Relaxed structures from a DFT study of gaseous Si(CF3)4; name: tetrakis(trifluoromethyl)silane

They can include metastable forms and fragments. An ion may have rearranged or come apart. Learned potentials proposed many of the starting structures.

The neutral form of Si(CF3)4 (4 C, 12 F and 1 Si atoms, singlet), relaxed in ωB97X-D3(BJ):
17
pbc="F F F"
Si 0.001 0.001 -0.001
F 0.749 0.086 2.613
C 0.747 -0.79 1.589
F 2.017 -1.189 1.382
F 0.031 -1.868 1.968
F -2.383 0.254 1.278
C -1.593 0.979 0.461
F -1.288 2.129 1.094
F -2.309 1.289 -0.638
F -1.56 -2.04 -0.895
C -0.438 -1.389 -1.262
F -0.641 -0.877 -2.492
F 0.555 -2.295 -1.35
F 2.264 0.519 -1.416
C 1.286 1.202 -0.789
F 0.701 2.011 -1.694
F 1.86 1.978 0.151

The cation of Si(CF3)4 (4 C, 12 F and 1 Si atoms, charge +1, doublet), relaxed in ωB97X-D3(BJ):
17
pbc="F F F"
Si 0.045 0.299 0.095
F -1.234 2.443 -0.81
C -0.991 1.21 -1.266
F -0.305 1.276 -2.406
F -2.147 0.573 -1.476
F -0.27 1.288 2.54
C -0.717 0.218 1.875
F -0.324 -0.896 2.501
F -2.047 0.248 1.813
F 2.394 -0.161 -1.176
C 1.974 0.414 -0.045
F 2.283 1.715 -0.06
F 2.556 -0.177 0.998
F -1.476 -2.166 -0.179
C -0.274 -1.905 -0.582
F -0.128 -1.841 -1.866
F 0.664 -2.538 0.045

The anion of Si(CF3)4 (4 C, 12 F and 1 Si atoms, charge -1, doublet), relaxed in ωB97X-D3(BJ):
17
pbc="F F F"
Si 0.187 -0.031 -0.46
F 0.606 -0.082 2.307
C 0.88 -0.831 1.201
F 2.24 -0.956 1.173
F 0.405 -2.074 1.476
F -2.104 0.27 1.12
C -1.431 0.923 0.131
F -1.21 2.176 0.609
F -2.332 1.072 -0.886
F -1.836 -2.21 -0.337
C -0.836 -1.678 -1.101
F -1.415 -1.428 -2.314
F 0.038 -2.707 -1.324
F 2.685 1.225 -0.826
C 1.443 1.575 -0.37
F 1.01 2.556 -1.221
F 1.67 2.201 0.822
